Relaxed crystal structures

HgSbP (P3m1), relaxed in r2SCAN+D4:
{"group": "P3m1", "cell": {"a": 3.69, "c": 7.51}, "sites": [["Hg", "1a", 0, 0, 0], ["Sb", "1b", "1/3", "2/3", 0.4354], ["P", "1c", "2/3", "1/3", 0.6253]]}

AlHS (Pnnm), relaxed in r2SCAN+D4:
{"group": "Pnnm", "cell": {"a": 4.828, "b": 11.723, "c": 3.631}, "sites": [["Al", "4g", 0.0312, 0.1608, 0], ["H", "4g", 0.2402, 0.0583, 0], ["S", "4g", 0.2426, 0.3375, 0]]}

HoICl2 (C2/m), relaxed in r2SCAN+D4:
{"group": "C2/m", "cell": {"a": 6.742, "b": 12.822, "c": 6.57, "beta": 102.11}, "sites": [["Ho", "4g", 0, 0.1692, 0], ["I", "4i", 0.2204, 0, 0.2751], ["Cl", "8j", 0.2271, 0.3103, 0.2293]]}
